Relaxed structures from a DFT study of these cases:
- perovskite CaTiO3 with 4 La for Ca and 4 Ga for Ti in 8 formula units; one quasi-random cell, stress-free
- perovskite LaGaO3; stress-free

They can include metastable forms, forms that only their symmetry keeps from distorting, and reference structures, such as a clean host or a free molecule. Many lattices were held, and may come from another functional. Learned potentials proposed many of the starting structures, and made any amorphous part.

A crystal, started in the perovskite structure (4 Ca, 4 Ga, 4 La, 24 O and 4 Ti atoms), loosely relaxed in PBEsol with the lattice free:
40
Lattice="7.7214 -0.0236 0.0105 -0.0236 7.7125 0.0015 0.0105 0.0015 7.683" pbc="T T T"
O 5.501 1.648 0.022
O 1.65 0.03 1.539
O -0.004 2.252 1.582
O 5.515 3.824 1.692
O 3.848 6.018 1.673
Ti 1.933 1.854 1.948
Ti 5.881 1.886 1.906
Ga 1.908 5.803 1.909
Ga 5.833 5.805 1.909
O 6.087 0.038 2.179
O 3.831 1.632 2.232
O 2.18 3.794 2.243
O 0.022 5.505 2.173
O 1.491 1.67 3.832
O 6.013 2.254 3.807
La 0.095 3.82 3.827
La 4.003 3.77 3.845
O 5.568 5.554 3.838
Ca 0.038 7.478 3.803
O 2.139 6.126 3.866
Ca 4.127 7.555 3.854
O 3.817 1.654 5.421
O 2.174 3.829 5.433
O 6.121 0.02 5.46
O 0.048 5.537 5.519
Ti 1.908 5.829 5.743
Ti 1.896 1.901 5.766
Ga 5.829 1.897 5.757
Ga 5.833 5.825 5.768
O 5.538 3.843 5.999
O 3.846 5.998 5.988
O 1.697 -0.003 6.121
O 0.053 2.242 6.106
Ca 7.576 0.144 7.626
O 1.801 5.396 7.644
La 3.791 0.022 7.685
O 2.334 2.125 7.675
La 3.844 3.986 7.685
Ca 7.55 4.05 7.681
O 6.067 6.037 7.683

A crystal, started in the perovskite structure (4 Ca, 4 Ga, 4 La, 24 O and 4 Ti atoms), relaxed in PBEsol with the lattice free:
40
Lattice="7.7042 -0.01 0.0044 -0.01 7.7168 0.0349 0.0044 0.0349 7.7026" pbc="T T T"
O 2.242 2.162 0.05
La 3.854 0.103 0.101
O 5.405 2.173 0.086
O 6.035 5.501 0.052
La 3.843 3.992 0.179
O 6.059 0.045 1.647
O 1.555 0.052 1.628
O 3.797 5.995 1.629
O 7.673 2.335 1.746
Ti 1.863 1.88 1.993
Ti 5.791 1.888 1.983
Ga 1.855 5.825 1.97
Ga 5.773 5.819 1.974
O 3.805 1.578 2.233
O 2.195 3.831 2.235
O 5.448 3.834 2.233
O 7.676 5.579 2.355
Ca 7.615 7.56 3.703
La 7.64 3.784 3.844
O 1.522 1.69 3.892
O 6.093 1.69 3.865
O 2.212 6.073 3.927
O 5.418 6.072 3.896
La 3.843 4.068 4.004
Ca 3.885 0.09 4.089
O 3.781 2.12 5.487
O 1.701 3.882 5.546
O 7.695 6.079 5.531
O 5.949 3.874 5.556
Ti 1.843 1.938 5.844
Ga 5.772 1.935 5.826
Ti 1.834 5.863 5.825
Ga 5.766 5.851 5.828
O 2.112 0.042 6.088
O 5.519 0.045 6.104
O 3.787 5.598 6.083
O 0.006 1.834 6.223
Ca 7.606 3.832 7.621
Ca 7.605 7.52 7.623
O 1.589 5.539 7.713

A crystal, started in the perovskite structure (4 Ca, 4 Ga, 4 La, 24 O and 4 Ti atoms), relaxed in r2SCAN+rVV10 with the lattice free:
40
Lattice="7.7136 -0.0075 0.0067 -0.0075 7.7235 0.0241 0.0067 0.0241 7.7072" pbc="T T T"
O 6.027 5.541 0.046
La 3.866 0.08 0.087
O 2.234 2.157 0.051
O 5.424 2.156 0.082
La 3.852 3.988 0.149
O 1.568 0.047 1.647
O 6.061 0.04 1.675
O 7.684 2.32 1.741
O 3.806 5.997 1.65
Ti 1.86 1.88 1.978
Ti 5.797 1.885 1.983
Ga 1.862 5.827 1.964
Ga 5.785 5.822 1.968
O 3.813 1.597 2.239
O 2.184 3.837 2.222
O 5.474 3.841 2.208
O 7.69 5.584 2.319
Ca 7.625 7.569 3.712
O 1.532 1.695 3.897
O 6.09 1.709 3.872
La 7.645 3.81 3.851
O 5.457 6.048 3.892
O 2.199 6.067 3.918
La 3.852 4.041 3.986
Ca 3.899 0.068 4.071
O 3.79 2.099 5.507
O 7.705 6.055 5.535
O 1.72 3.881 5.562
O 5.938 3.872 5.59
Ti 1.838 1.925 5.834
Ga 5.78 1.929 5.832
Ti 1.838 5.859 5.819
Ga 5.777 5.851 5.826
O 2.092 0.034 6.088
O 5.553 0.038 6.083
O 3.799 5.626 6.07
O 0.004 1.838 6.215
Ca 7.617 3.847 7.64
Ca 7.621 7.533 7.631
O 1.609 5.551 7.715

A crystal, started in the perovskite structure (4 Ca, 4 Ga, 4 La, 24 O and 4 Ti atoms), relaxed in LDA with the lattice free:
40
Lattice="7.6333 -0.0095 0.0057 -0.0095 7.6484 0.0323 0.0057 0.0323 7.6265" pbc="T T T"
O 5.981 5.461 0.049
La 3.82 0.097 0.095
O 2.227 2.141 0.055
O 5.352 2.146 0.085
La 3.81 3.958 0.162
O 1.538 0.047 1.609
O 6.012 0.04 1.634
O 3.764 5.937 1.621
O 7.605 2.315 1.726
Ga 1.837 5.774 1.947
Ti 1.84 1.865 1.964
Ti 5.733 1.869 1.965
Ga 5.722 5.769 1.951
O 3.774 1.565 2.225
O 2.17 3.798 2.213
O 5.407 3.802 2.202
O 7.606 5.527 2.324
Ca 7.546 7.489 3.655
O 6.045 1.677 3.835
La 7.569 3.754 3.813
O 1.5 1.669 3.86
O 2.19 6.027 3.881
O 5.374 6.017 3.854
Ca 3.854 0.085 4.05
La 3.809 4.025 3.958
O 3.75 2.079 5.437
O 1.707 3.848 5.493
O 5.874 3.84 5.516
O 7.621 6.008 5.463
Ti 1.824 1.916 5.779
Ga 5.723 1.915 5.772
Ti 1.818 5.81 5.763
Ga 5.716 5.801 5.767
O 2.068 0.039 6.042
O 5.491 0.043 6.042
O 3.755 5.579 6.02
O 0.002 1.836 6.176
Ca 7.539 7.451 7.54
Ca 7.535 3.8 7.554
O 1.575 5.483 7.638
